Relaxed point defects in YCoB5O10 (P21/c)

Each is one defect in a periodic cell, named by the atoms that it adds and removes. Nearby atoms may have rearranged, and its site needn't be the most stable one. Unless it was free, the lattice is the bulk crystal's, which may come from another functional.

One O vacancy (B40Co8O79Y8, net moment 24 μB), relaxed in r2SCAN+U:
135
Lattice="8.5392 -7.5952 -0.0114 -8.5392 -7.5952 0.0114 -0.6203 22.7857 -9.3503" pbc="T T T"
B -1.982 10.617 -9.258
O 2.118 14.25 -9.297
B -2.06 18.182 -9.283
O -6.455 14.238 -9.241
O -1.015 9.628 -9.138
O -1.064 17.222 -9.149
O 3.727 12.49 -8.775
B -7.261 15.428 -8.817
B 1.332 15.448 -8.825
O -4.793 12.565 -8.663
B 3.137 13.724 -8.565
O -2.052 14.338 -8.585
O 6.423 14.348 -8.611
B -5.41 13.778 -8.501
B -0.754 6.254 -8.385
B -0.686 13.853 -8.369
Co 3.007 10.582 -8.331
O 5.829 10.937 -8.169
O -7.539 11.626 -8.208
O 1.084 11.621 -8.192
O 2.117 8.729 -8.055
Co -5.686 10.662 -8.143
O -2.602 10.981 -8.128
O 0.146 7.363 -7.954
O 0.206 14.977 -7.973
O 2.206 16.3 -8.039
O 3.661 6.932 -7.499
O 3.669 14.428 -7.508
O -0.831 5.331 -7.233
O -0.752 12.958 -7.206
B 3.043 8.181 -7.068
Y -2.005 9.001 -7.071
Y 6.474 8.988 -7.111
B 0.227 4.345 -6.993
B -5.429 8.122 -7.04
B 0.303 11.956 -6.966
Y -3.182 5.195 -6.869
Y -3.141 12.8 -6.939
O -4.378 9.118 -6.788
O 4.073 9.216 -6.847
O -0.36 3.087 -6.545
O -0.3 10.711 -6.521
O 3.14 3.557 -6.095
O 1.15 4.914 -6.004
O 3.194 11.25 -6.024
O 1.193 12.548 -5.971
Co -8.068 6.869 -5.865
Co 0.474 6.863 -5.894
O 5.931 7.203 -5.897
O -2.556 7.203 -5.838
O -6.199 7.823 -5.8
O 2.293 7.86 -5.824
B -4.477 10.058 -5.653
B -4.504 2.512 -5.638
B 0.179 2.36 -5.52
B 0.237 9.993 -5.489
O -3.124 2.971 -5.414
O -3.127 10.595 -5.443
O -0.422 1.145 -5.343
O -0.367 8.772 -5.332
B 2.016 4.035 -5.238
B -6.48 4.098 -5.171
O 4.321 5.858 -4.916
B -3.246 -0.757 -4.765
O 1.217 2.844 -4.784
O -4.177 5.922 -4.819
O -7.279 2.893 -4.727
B -3.206 6.908 -4.695
B 2.644 0.757 -4.592
O -1.859 4.756 -4.571
O 6.689 4.778 -4.605
B 2.587 8.384 -4.6
O -4.972 1.764 -4.474
O 3.59 1.767 -4.475
B 5.895 3.579 -4.181
B -2.667 3.573 -4.134
O -0.207 -1.139 -3.983
O 2.49 4.621 -3.959
O -0.204 6.436 -4.003
O 2.503 -2.88 -3.901
B -0.823 -2.354 -3.828
B -0.822 5.223 -3.828
B 3.873 -2.384 -3.663
B 3.846 5.148 -3.743
O -2.952 -0.245 -3.537
O 5.597 -0.111 -3.497
O -6.594 0.439 -3.461
O 2.019 0.425 -3.453
Co -1.117 0.731 -3.454
Co 7.52 0.722 -3.467
O -1.8 -4.904 -3.403
O -1.82 2.681 -3.358
O -3.78 -3.541 -3.309
O -3.795 4.055 -3.274
O -0.316 -3.093 -2.794
O -0.285 4.484 -2.805
O -4.786 -1.538 -2.571
O 3.806 -1.474 -2.489
Y 2.417 2.498 -2.534
Y 2.527 -5.162 -2.44
B -0.914 -4.36 -2.388
B -0.906 3.235 -2.363
B -3.735 -0.542 -2.307
Y -7.138 -1.361 -2.205
Y 1.439 -1.373 -2.23
B 4.882 -0.451 -2.197
O 0.127 -5.374 -2.136
O 0.134 2.221 -2.13
O -4.313 0.72 -1.872
O -2.662 -8.808 -1.365
O -0.707 -7.443 -1.364
O -0.851 0.215 -1.383
Co -3.485 -3.066 -1.303
O -2.839 -1.117 -1.304
O -1.713 -4.071 -1.156
O -6.502 -3.376 -1.179
O 1.968 -3.381 -1.212
Co 5.053 -3.043 -1.222
B -3.779 -6.565 -1.118
O 6.879 -4.055 -1.142
B 0.096 -6.271 -0.956
O -4.483 -5.378 -0.997
B 0.064 1.304 -0.962
B 4.758 -6.154 -0.846
O -7.128 -6.809 -0.747
O 1.484 -6.696 -0.724
O 4.157 -4.932 -0.681
B -1.88 -7.906 -0.542
B 6.566 -7.837 -0.529
O 0.411 -9.668 -0.185
O -2.744 -6.751 -0.214
O 0.356 -2.048 -0.209
B 1.394 -10.638 -0.056
O 5.777 -6.644 -0.095
B 1.326 -3.032 -0.089
